Relaxed point defects in CdZn2I5 (C2/m)

Each is one defect in a periodic cell, named by the atoms that it adds and removes. Nearby atoms may have rearranged, and its site needn't be the most stable one. Unless it was free, the lattice is the bulk crystal's, which may come from another functional.

One Cd vacancy (Cd9I50Zn20), relaxed in r2SCAN+rVV10:
79
Lattice="-0.4772 0 12.9033 10.2469 -10.4153 13.0567 10.2469 10.4153 13.0567" pbc="T T T"
I 1.776 0 5.962
I 4.48 -2.029 8.292
I 4.48 2.029 8.292
Cd 2.01 0 9.061
Zn 4.686 -4.224 9.85
Zn 4.686 4.224 9.85
Zn 5.117 0 9.928
I 7.158 -4.16 10.768
I 7.158 4.16 10.768
I 7.488 0 10.865
I 3.243 0 11.692
I 6.432 -6.23 14.043
I 6.433 -2.071 14.042
I 6.433 2.071 14.042
I 6.432 6.23 14.043
Cd 9.377 -2.089 14.174
Cd 9.377 2.089 14.174
Cd 9.324 -6.442 14.289
Cd 9.324 6.442 14.289
I 2.523 -2.049 15.279
I 2.523 2.049 15.279
Zn 5.004 -2.089 16.189
Zn 5.004 2.089 16.189
I 9.258 -8.379 16.441
I 9.286 -4.159 16.363
I 9.256 0 16.37
I 9.286 4.159 16.363
I 9.258 8.379 16.441
Zn 11.613 -8.214 17.437
Zn 11.687 -4.141 17.447
Zn 11.679 0 17.43
Zn 11.687 4.141 17.447
Zn 11.613 8.214 17.437
I 5.337 -4.167 17.741
I 5.367 0 17.747
I 5.337 4.167 17.741
I 12.001 -6.205 19.047
I 11.956 -2.068 19.019
I 11.956 2.068 19.019
I 12.001 6.205 19.047
I 7.949 -6.2 20.007
I 7.949 6.2 20.007
I 8.016 -2.075 20.092
I 8.016 2.075 20.092
I 14.597 -4.159 21.322
I 14.661 0 21.315
I 14.597 4.159 21.322
Zn 8.17 -8.329 21.512
Zn 8.17 8.329 21.512
Zn 8.277 -4.185 21.64
Zn 8.476 0 21.607
Zn 8.277 4.185 21.64
I 10.612 -8.142 22.566
I 10.612 8.142 22.566
I 10.832 0 22.735
I 10.644 -4.169 22.802
I 10.644 4.169 22.802
Zn 14.961 -2.071 22.899
Zn 14.961 2.071 22.899
I 17.451 -2.076 23.791
I 17.451 2.076 23.791
I 13.511 -6.299 25.034
Cd 10.634 -2.055 25.008
Cd 10.634 2.055 25.008
I 13.511 6.299 25.034
Cd 10.58 -6.171 25.144
I 13.557 -2.099 25.052
I 13.557 2.099 25.052
Cd 10.58 6.171 25.144
I 16.773 0 27.139
I 12.767 -4.188 28.3
I 12.722 0 28.275
I 12.767 4.188 28.3
Zn 15.268 0 29.122
Zn 15.259 -4.137 29.244
Zn 15.259 4.137 29.244
I 15.512 -2.063 30.793
I 15.512 2.063 30.793
I 18.246 0 33.014
